Relaxed structures from a DFT study of gaseous ZnMe(NEt2); name: (diethylamido)(methyl)zinc

They can include metastable forms and fragments. An ion may have rearranged or come apart. Learned potentials proposed many of the starting structures.

The neutral form of ZnMe(NEt2) (5 C, 13 H, 1 N and 1 Zn atoms, singlet), relaxed in ωB97X-D3(BJ):
20
pbc="F F F"
Zn -0.158 0.989 0.638
C -0.419 2.595 1.68
H -1.398 3.052 1.464
H -0.385 2.378 2.761
H 0.357 3.347 1.465
C -1.506 0.379 -1.979
C -0.585 -0.773 -1.6
N 0.087 -0.529 -0.344
C 0.972 -1.596 0.063
C 1.651 -1.289 1.391
H -0.936 1.319 -2.086
H -2.284 0.53 -1.21
H -2.018 0.193 -2.936
H 0.153 -0.93 -2.416
H -1.181 -1.71 -1.55
H 1.751 -1.776 -0.709
H 0.416 -2.554 0.154
H 0.904 -1.155 2.193
H 2.255 -0.367 1.321
H 2.325 -2.103 1.701

The cation of ZnMe(NEt2) (5 C, 13 H, 1 N and 1 Zn atoms, charge +1, doublet), relaxed in ωB97X-D3(BJ):
20
pbc="F F F"
Zn -0.17 1.035 0.675
C -0.421 2.625 1.709
H -1.377 3.103 1.447
H -0.428 2.384 2.783
H 0.395 3.337 1.512
C -1.503 0.393 -1.977
C -0.612 -0.786 -1.626
N 0.093 -0.585 -0.381
C 1.001 -1.62 0.059
C 1.643 -1.288 1.395
H -0.915 1.318 -2.104
H -2.278 0.555 -1.208
H -2.026 0.211 -2.926
H 0.142 -0.984 -2.413
H -1.191 -1.726 -1.533
H 1.757 -1.76 -0.738
H 0.436 -2.572 0.096
H 0.887 -1.188 2.191
H 2.239 -0.361 1.336
H 2.329 -2.091 1.702

The anion of ZnMe(NEt2) (5 C, 13 H, 1 N and 1 Zn atoms, charge -1, doublet), relaxed in ωB97X-D3(BJ):
20
pbc="F F F"
Zn 1.057 1.443 0.294
C -0.02 3.17 0.239
H 0.609 4.071 0.341
H -0.774 3.185 1.051
H -0.567 3.248 -0.722
C -1.456 -0.372 -1.592
C -1.249 -0.212 -0.074
N 0.12 -0.264 0.378
C 0.695 -1.581 0.279
C 1.943 -1.728 1.145
H -2.526 -0.314 -1.865
H -1.069 -1.341 -1.949
H -0.916 0.424 -2.13
H -1.686 0.757 0.228
H -1.86 -0.998 0.437
H -0.054 -2.344 0.604
H 0.967 -1.876 -0.764
H 2.701 -0.985 0.849
H 1.699 -1.544 2.204
H 2.384 -2.738 1.05
